Relaxed surfaces of TiHf2O6 (P21/c)

Miller indices refer to the conventional cell with roughly a = 7.8 Å, b = 5.1 Å, c = 10.6 Å, beta = 109.7°. A slab's termination, or an adsorbate's site, needn't be the most stable one. Unless it was free, the lattice is the bulk crystal's, which may come from another functional.

A (013) slab (32 Hf, 96 O and 16 Ti atoms), relaxed in r2SCAN:
144
Lattice="7.8159 0 0 -3.2758 18.1328 0 0 0 25.8385" pbc="T T F"
O 6.626 1.58 7.508
O 1.843 9.693 7.666
O -1.028 13.514 7.771
O -1.827 16.461 7.781
O 2.937 16.842 7.839
O 5.548 4.164 7.887
O 3.062 7.211 7.862
O -1.378 10.679 7.931
O 2.491 4.407 8.021
O -0.121 7.307 8.187
O 3.983 13.463 8.215
O 3.541 1.569 8.254
Ti -2.139 12.284 8.429
Hf 4.258 15.594 8.543
Hf 5.281 0.343 8.56
Ti 7.026 2.87 8.635
Hf 1.614 6.185 8.638
Hf 0.127 9.438 8.567
O 0.402 17.159 8.603
Hf -0.287 15.214 8.716
Hf 1.935 0.181 8.791
Ti 3.843 3.539 8.752
Hf 3.324 8.953 8.836
Hf 5.986 5.994 8.884
O 3.849 11.073 9.145
Ti 2.386 12.426 9.094
O 1.404 14.042 9.106
O -0.157 4.82 9.236
O 0.823 1.886 9.313
O 5.157 7.899 9.255
O 0.914 11.232 9.574
O 5.665 2.302 9.713
O -1.91 14.866 9.795
O -3.019 17.403 9.793
O 4.425 5.118 9.853
O 1.766 8.302 9.919
O -1.838 12.234 10.336
O 3.347 15.445 10.384
O 3.028 3.156 10.543
O -0.819 9.356 10.496
O 1.887 5.747 10.575
O 2.2 18.095 10.593
O 2.535 0.317 10.752
O 2.829 12.709 10.826
O 6.485 6.487 10.859
O 0.226 15.717 10.915
O 4.023 9.321 11.028
Ti 5.663 8.226 11.097
Hf 4.346 11.338 11.319
Hf 1.555 2.145 11.398
O -0.182 3.197 11.367
Hf -0.053 11.145 11.449
Hf 1.859 14.52 11.37
Ti 4.002 17.009 11.359
Hf 0.149 5.201 11.497
O 0.25 13.169 11.547
Hf -1.526 14.19 11.622
Hf 5.946 1.904 11.726
Hf 3.526 4.933 11.708
Ti 0.622 17.506 11.707
Ti 2.178 8.128 11.833
O 3.789 7.002 11.984
O 7.562 0.661 12.134
O 1.406 9.91 12.059
O 5.083 3.716 12.199
O -2.525 15.954 12.248
O 0.822 7.065 12.485
O -1.827 10.718 12.471
O 4.789 13.206 12.505
O 2.275 16.401 12.481
O 4.392 0.993 12.656
O 1.843 4.165 12.707
O 5.973 8.11 13.131
O 3.424 11.283 13.183
O -0.249 17.203 13.333
O 1.827 1.557 13.368
O -0.822 5.21 13.354
O 2.265 14.007 13.358
O 2.733 8.56 13.64
O -0.751 14.455 13.59
O 0.254 11.615 13.704
O 6.41 2.365 13.779
O 4.027 5.273 13.855
Ti 5.638 4.148 14.005
Hf 4.29 7.343 14.131
Hf 1.87 10.372 14.113
Ti 3.918 12.902 14.131
Hf -1.75 16.219 14.217
Hf -0.149 7.075 14.342
O 4.29 17.239 14.292
Hf 0.053 1.13 14.389
Hf -1.555 10.131 14.44
Hf 3.47 0.937 14.52
O 0.182 9.079 14.471
Ti 0.538 13.399 14.479
Hf 2.681 15.889 14.468
Ti 2.153 4.049 14.741
O 3.793 2.954 14.81
O 4.314 14.692 14.923
O 1.331 5.788 14.979
O 1.711 17.699 15.012
O 5.281 11.958 15.086
O 2.34 12.314 15.245
O 0.819 2.919 15.343
O 5.929 6.529 15.264
O 4.787 9.12 15.296
O 1.838 0.041 15.503
O 1.193 14.963 15.455
O 6.05 3.974 15.919
O 3.391 7.157 15.985
O -0.256 13.006 16.045
O -1.366 15.542 16.043
O 2.151 9.973 16.125
O 6.902 1.044 16.265
O -0.823 10.39 16.526
O 2.658 4.377 16.583
O 0.157 7.456 16.602
O 3.967 1.202 16.693
O 3.136 16.366 16.733
Ti 2.154 17.982 16.744
Hf 4.492 3.323 17.002
Hf 1.83 6.281 16.955
Hf -1.935 12.095 17.047
Ti 3.973 8.737 17.086
Hf 4.827 15.195 17.123
Hf 6.202 6.09 17.2
Ti 0.789 9.405 17.204
O 4.138 13.249 17.235
Hf -0.127 2.837 17.271
Hf 2.535 11.933 17.278
Hf 0.282 14.814 17.295
Ti -1.137 18.124 17.409
O 4.275 10.707 17.585
O 0.557 16.945 17.624
O 0.121 4.968 17.651
O 5.325 7.868 17.818
O 1.378 1.596 17.908
O 4.754 5.064 17.977
O 2.268 8.112 17.952
O 1.603 13.566 17.999
O -1.449 13.947 18.058
O -2.247 16.895 18.068
O 5.973 2.582 18.173
O 1.189 10.695 18.331
